Relaxed surfaces of Rh2ZrGa (I4/mmm)

Miller indices refer to the conventional cell with roughly a = 4.3 Å, c = 7.0 Å. A slab's termination, or an adsorbate's site, needn't be the most stable one. Unless it was free, the lattice is the bulk crystal's, which may come from another functional.

A (112) slab with Cl added as an adsorbate (ClGa8Rh16Zr8), relaxed in r2SCAN with the first 16 atoms held:
33
Lattice="4.5853 5.9713 0 -4.5853 5.9713 0 0 0 21.798" pbc="T T F"
Ga -2.234 5.971 6.202
Ga 2.351 5.971 6.202
Zr -2.226 2.986 6.257
Zr -2.226 8.957 6.257
Rh 0.051 1.429 6.407
Rh 0.051 4.543 6.407
Rh 0.051 7.4 6.407
Rh 0.051 10.514 6.407
Ga 0.126 2.986 8.467
Rh -2.189 4.475 8.502
Rh 2.396 4.475 8.502
Zr -4.47 5.971 8.538
Zr 0.115 5.971 8.538
Rh -2.189 7.467 8.502
Rh 2.396 7.467 8.502
Ga 0.126 8.957 8.467
Rh 0.238 1.482 10.81
Zr -2.074 2.975 10.754
Rh 0.213 4.495 10.806
Ga -2.103 5.971 10.791
Ga 2.503 5.971 10.817
Rh 0.213 7.448 10.806
Zr -2.074 8.967 10.754
Rh 0.238 10.461 10.81
Rh -2.048 4.438 12.842
Rh -2.048 7.504 12.842
Rh 2.518 4.444 12.879
Rh 2.518 7.499 12.879
Ga 0.214 3 13.035
Ga 0.214 8.942 13.035
Zr 0.24 5.971 13.089
Zr -4.406 5.971 13.172
Cl -2.762 5.971 15.092

A (112) slab with Cl added as an adsorbate (ClGa8Rh16Zr8), relaxed in r2SCAN with the first 16 atoms held:
33
Lattice="4.5853 5.9713 0 -4.5853 5.9713 0 0 0 21.798" pbc="T T F"
Ga -2.234 5.971 6.202
Ga 2.351 5.971 6.202
Zr -2.226 2.986 6.257
Zr -2.226 8.957 6.257
Rh 0.051 1.429 6.407
Rh 0.051 4.543 6.407
Rh 0.051 7.4 6.407
Rh 0.051 10.514 6.407
Ga 0.126 2.986 8.467
Rh -2.189 4.475 8.502
Rh 2.396 4.475 8.502
Zr -4.47 5.971 8.538
Zr 0.115 5.971 8.538
Rh -2.189 7.467 8.502
Rh 2.396 7.467 8.502
Ga 0.126 8.957 8.467
Zr -2.089 2.984 10.75
Zr -2.089 8.959 10.75
Rh 0.212 1.474 10.795
Rh 0.208 4.486 10.783
Ga -2.068 5.971 10.82
Ga 2.448 5.971 10.82
Rh 0.208 7.457 10.783
Rh 0.212 10.468 10.795
Rh -2.033 4.425 12.856
Rh 2.536 4.427 12.856
Rh -2.033 7.518 12.856
Rh 2.536 7.515 12.856
Ga 0.241 2.981 13.037
Ga 0.241 8.961 13.037
Zr -4.341 5.971 13.052
Zr 0.242 5.971 13.327
Cl 0.243 5.971 15.696

A (112) slab with CO added as an adsorbate (CGa8ORh16Zr8), relaxed in r2SCAN with the first 16 atoms held:
34
Lattice="4.5853 5.9713 0 -4.5853 5.9713 0 0 0 21.798" pbc="T T F"
Ga -2.234 5.971 6.202
Ga 2.351 5.971 6.202
Zr -2.226 2.986 6.257
Zr -2.226 8.957 6.257
Rh 0.051 1.429 6.407
Rh 0.051 4.543 6.407
Rh 0.051 7.4 6.407
Rh 0.051 10.514 6.407
Ga 0.126 2.986 8.467
Rh -2.189 4.475 8.502
Rh 2.396 4.475 8.502
Zr -4.47 5.971 8.538
Zr 0.115 5.971 8.538
Rh -2.189 7.467 8.502
Rh 2.396 7.467 8.502
Ga 0.126 8.957 8.467
Zr -2.052 3 10.746
Rh 0.242 1.491 10.8
Rh 0.297 4.489 10.826
Ga -2.065 5.979 10.809
Ga 2.525 5.983 10.816
Rh 0.263 7.461 10.802
Zr -2.052 8.946 10.755
Rh 0.201 10.465 10.83
Rh -1.991 4.448 12.873
Rh -1.983 7.548 12.874
Rh 2.593 7.557 12.884
Ga 0.257 2.983 13.047
Rh 2.608 4.553 13.092
Zr -4.247 6.025 13.068
Zr 0.252 6.02 13.066
Ga 0.336 8.962 13.053
C 2.561 4.832 14.933
O 2.541 4.933 16.082

A (112) slab with CO added as an adsorbate (CGa8ORh16Zr8), relaxed in r2SCAN with the first 16 atoms held:
34
Lattice="4.5853 5.9713 0 -4.5853 5.9713 0 0 0 21.798" pbc="T T F"
Ga -2.234 5.971 6.202
Ga 2.351 5.971 6.202
Zr -2.226 2.986 6.257
Zr -2.226 8.957 6.257
Rh 0.051 1.429 6.407
Rh 0.051 4.543 6.407
Rh 0.051 7.4 6.407
Rh 0.051 10.514 6.407
Ga 0.126 2.986 8.467
Rh -2.189 4.475 8.502
Rh 2.396 4.475 8.502
Zr -4.47 5.971 8.538
Zr 0.115 5.971 8.538
Rh -2.189 7.467 8.502
Rh 2.396 7.467 8.502
Ga 0.126 8.957 8.467
Zr -2.039 2.996 10.737
Zr -2.042 8.951 10.741
Rh 0.256 1.49 10.796
Rh 0.304 4.501 10.841
Ga -2.049 5.977 10.805
Ga 2.522 5.976 10.826
Rh 0.275 7.46 10.805
Rh 0.224 10.466 10.82
Rh -1.981 4.444 12.872
Rh -1.976 7.551 12.867
Rh 2.588 7.557 12.871
Ga 0.263 2.973 13.024
Rh 2.679 4.537 13.049
Zr -4.23 6.018 13.074
Zr 0.187 6.036 13.142
Ga 0.336 8.975 13.05
C 2.062 5.188 14.674
O 1.272 5.643 15.431

A (112) slab with Cl added as an adsorbate (ClGa8Rh16Zr8), relaxed in HSE06+D4 with the first 16 atoms held:
33
Lattice="4.5853 5.9713 0 -4.5853 5.9713 0 0 0 21.798" pbc="T T F"
Ga -2.234 5.971 6.202
Ga 2.351 5.971 6.202
Zr -2.226 2.986 6.257
Zr -2.226 8.957 6.257
Rh 0.051 1.429 6.407
Rh 0.051 4.543 6.407
Rh 0.051 7.4 6.407
Rh 0.051 10.514 6.407
Ga 0.126 2.986 8.467
Rh -2.189 4.475 8.502
Rh 2.396 4.475 8.502
Zr -4.47 5.971 8.538
Zr 0.115 5.971 8.538
Rh -2.189 7.467 8.502
Rh 2.396 7.467 8.502
Ga 0.126 8.957 8.467
Rh 0.2 1.49 10.741
Zr -2.11 2.974 10.707
Rh 0.175 4.485 10.737
Ga -2.138 5.971 10.718
Ga 2.469 5.971 10.743
Rh 0.175 7.458 10.737
Zr -2.11 8.968 10.707
Rh 0.2 10.453 10.741
Rh -2.088 4.46 12.744
Rh -2.088 7.482 12.744
Rh 2.477 4.453 12.782
Rh 2.477 7.489 12.782
Ga 0.175 2.999 12.943
Ga 0.175 8.943 12.943
Zr 0.206 5.971 12.996
Zr -4.447 5.971 13.064
Cl -2.784 5.971 14.945

A (112) slab with Cl added as an adsorbate (ClGa8Rh16Zr8), relaxed in HSE06+D4 with the first 16 atoms held:
33
Lattice="4.5853 5.9713 0 -4.5853 5.9713 0 0 0 21.798" pbc="T T F"
Ga -2.234 5.971 6.202
Ga 2.351 5.971 6.202
Zr -2.226 2.986 6.257
Zr -2.226 8.957 6.257
Rh 0.051 1.429 6.407
Rh 0.051 4.543 6.407
Rh 0.051 7.4 6.407
Rh 0.051 10.514 6.407
Ga 0.126 2.986 8.467
Rh -2.189 4.475 8.502
Rh 2.396 4.475 8.502
Zr -4.47 5.971 8.538
Zr 0.115 5.971 8.538
Rh -2.189 7.467 8.502
Rh 2.396 7.467 8.502
Ga 0.126 8.957 8.467
Rh 0.201 1.483 10.732
Zr -2.1 2.986 10.707
Rh 0.201 4.477 10.721
Ga -2.085 5.971 10.747
Ga 2.44 5.971 10.746
Rh 0.201 7.466 10.721
Zr -2.1 8.957 10.707
Rh 0.201 10.46 10.732
Rh -2.044 4.439 12.766
Rh 2.53 4.44 12.765
Rh -2.044 7.504 12.766
Rh 2.53 7.503 12.765
Ga 0.232 2.977 12.95
Ga 0.232 8.966 12.95
Zr -4.355 5.971 12.971
Zr 0.23 5.971 13.191
Cl 0.262 5.971 15.543

A (112) slab with CO added as an adsorbate (CGa8ORh16Zr8), relaxed in HSE06+D4 with the first 16 atoms held:
34
Lattice="4.5853 5.9713 0 -4.5853 5.9713 0 0 0 21.798" pbc="T T F"
Ga -2.234 5.971 6.202
Ga 2.351 5.971 6.202
Zr -2.226 2.986 6.257
Zr -2.226 8.957 6.257
Rh 0.051 1.429 6.407
Rh 0.051 4.543 6.407
Rh 0.051 7.4 6.407
Rh 0.051 10.514 6.407
Ga 0.126 2.986 8.467
Rh -2.189 4.475 8.502
Rh 2.396 4.475 8.502
Zr -4.47 5.971 8.538
Zr 0.115 5.971 8.538
Rh -2.189 7.467 8.502
Rh 2.396 7.467 8.502
Ga 0.126 8.957 8.467
Zr -2.072 2.973 10.707
Rh 0.225 4.472 10.729
Ga -2.082 5.956 10.738
Ga 2.496 5.967 10.741
Zr -2.073 8.968 10.711
Rh 0.24 10.444 10.731
Rh 0.273 1.488 10.759
Rh 0.185 7.456 10.757
Rh -2.005 4.405 12.79
Rh 2.596 4.412 12.784
Rh 2.583 7.487 12.788
Ga 0.24 2.997 12.96
Zr -4.351 5.919 12.977
Zr 0.327 5.915 12.978
Rh -1.989 7.38 12.953
Ga 0.328 8.955 12.962
C -2.037 7.128 14.797
O -2.049 7.055 15.941
